Relaxed crystal structures

SiO2 (Pbcn), relaxed in PBE:
{"group": "Pbcn", "cell": {"a": 4.115, "b": 5.082, "c": 4.526}, "sites": [["Si", "4c", 0, 0.1519, 0.25], ["O", "8d", 0.2691, 0.3824, 0.4201]]}

SiO2 (Pa-3), relaxed in PBE:
{"group": "Pa-3", "cell": {"a": 4.487}, "sites": [["Si", "4a", 0, 0, 0], ["O", "8c", 0.3439, 0.3439, 0.3439]]}

SiO2 (P21/c), relaxed in PBE:
{"group": "P2_1/c", "cell": {"a": 7.734, "b": 4.134, "c": 5.077, "beta": 118.34}, "sites": [["Si", "2a", 0, 0, 0], ["Si", "4e", 0.3344, -0.004, 0.533], ["O", "4e", 0.1107, 0.2124, 0.3447], ["O", "4e", 0.4459, 0.232, 0.3438], ["O", "4e", 0.7777, 0.2719, 0.3191]]}
